Computed properties of Hf8NiAu3 (P4/mmm)

Hf8NiAu3 was modelled from Hf8NiCu3 (P4/mmm; itself a constructed crystal) by replacing Cu by Au.

VASP relaxed the cell in r2SCAN, with PBE PAW potentials (Ni, Hf_pv, Au), a 500 eV cutoff, Gaussian smearing of 0.1 eV. That geometry also served for the hybrid HSE06 (VASP). A copy was also relaxed with PBEsol (VASP).

Computing times, on virtual CPUs of a shared Intel Xeon server
Method | k-points | One run
r2SCAN (VASP) | 11×11×2 | not given
r2SCAN (GPAW) | 11×11×2 | 8.5 min on 8 CPUs
PBEsol (VASP) | 11×11×2 | not given
TM (VASP) | 11×11×2 | not given
HSE06 (VASP) | 10×10×2 | not given
One run is the wall time to compute the 12-atom cell from scratch, at fixed geometry with those k-points, plus any analysis of its bands, orbitals and charges, which differs between methods. HSE06 (VASP) takes its exact exchange from every second k-point along each axis.

The properties listed below are for a state with no moment on Ni. HSE06 tends to make a metal's bands too wide and its moments too large, so a GGA is often nearer to measurement. The density of states is a broadened average over interpolated bands, and can be 20% or more from the value at the Fermi level itself.

The crystal is tetragonal (P4/mmm). Its primitive cell in JSON:
{"lattice_angstrom": [[3.2071, 0.0, 0.0], [0.0, 3.2071, 0.0], [0.0, 0.0, 22.7874]], "species": ["Ni", "Au", "Au", "Au", "Hf", "Hf", "Hf", "Hf", "Hf", "Hf", "Hf", "Hf"], "fractional": [[0.0, 0.0, 0.0], [0.0, 0.0, 0.5], [0.5, 0.5, 0.2434], [0.5, 0.5, 0.7566], [0.0, 0.0, 0.1595], [0.0, 0.0, 0.8405], [0.0, 0.0, 0.3262], [0.0, 0.0, 0.6738], [0.5, 0.5, 0.0696], [0.5, 0.5, 0.9304], [0.5, 0.5, 0.4166], [0.5, 0.5, 0.5834]]}

Property | Method and value
Formation energy (eV/atom) | r2SCAN gives −0.431, PBEsol gives −0.428
Volume per atom (Å³) | r2SCAN gives 19.53, PBEsol gives 19.11
Density of states within 0.4 eV of E_F (states/eV per atom) | r2SCAN gives 0.50, HSE06 gives 0.37, PBEsol gives 0.55

It has no band gap in r2SCAN. It has none in HSE06 either.

At 0 K, the machine-learned potential PET-OMat-S finds a vibration that is very soft or unstable.